Relaxed structures from a DFT study of the gas-phase ligand exchange Pt(CH2CHCH2)2 + SiH2Cl2 → Pt(CH2CHCH2)Cl + SiH2ClCH2CHCH2

They can include metastable forms and fragments. Learned potentials proposed many of the starting structures.

The products' complex (6 C, 2 Cl, 12 H, 1 Pt and 1 Si atoms, singlet), relaxed in ωB97X-D3(BJ):
22
pbc="F F F"
Pt -0.835 -0.005 -0.647
C -1.914 1.828 -0.592
H -2.876 1.551 -1.041
H -1.45 2.731 -0.996
C -1.612 1.417 0.734
H -0.855 1.95 1.318
C -2.003 0.102 1.121
H -2.987 -0.282 0.827
H -1.614 -0.292 2.066
C 2.002 -0.99 -0.193
H 2.748 -1.63 0.311
H 2.165 -1.053 -1.28
C 0.62 -1.467 0.167
H 0.414 -1.524 1.241
C -0.249 -2.114 -0.702
H -1.092 -2.684 -0.303
H 0.053 -2.322 -1.732
Cl 1.704 0.97 2.3
Si 2.333 0.774 0.333
H 3.792 1.035 0.326
H 1.628 1.801 -0.454
Cl 0.029 0.203 -2.806

An intermediate (6 C, 2 Cl, 12 H, 1 Pt and 1 Si atoms, singlet), relaxed in ωB97X-D3(BJ):
22
pbc="F F F"
Pt -0.185 -0.092 -0.307
C -0.832 1.813 0.317
H -1.561 2.175 -0.417
H -0.081 2.558 0.6
C -1.341 0.983 1.411
H -0.791 1.008 2.36
C -2.285 0.007 1.232
H -2.914 -0.022 0.339
H -2.521 -0.683 2.047
C 1.49 -0.617 0.901
H 1.527 -0.254 1.932
H 2.421 -0.466 0.344
C 0.722 -1.811 0.641
H 0.08 -2.211 1.434
C 0.493 -2.212 -0.68
H -0.28 -2.956 -0.884
H 1.245 -2.059 -1.457
Cl 2.52 -0.135 -2.711
Si 1.267 1.11 -1.622
H 0.574 1.974 -2.598
H 2.196 1.933 -0.806
Cl -1.743 -0.041 -2.076
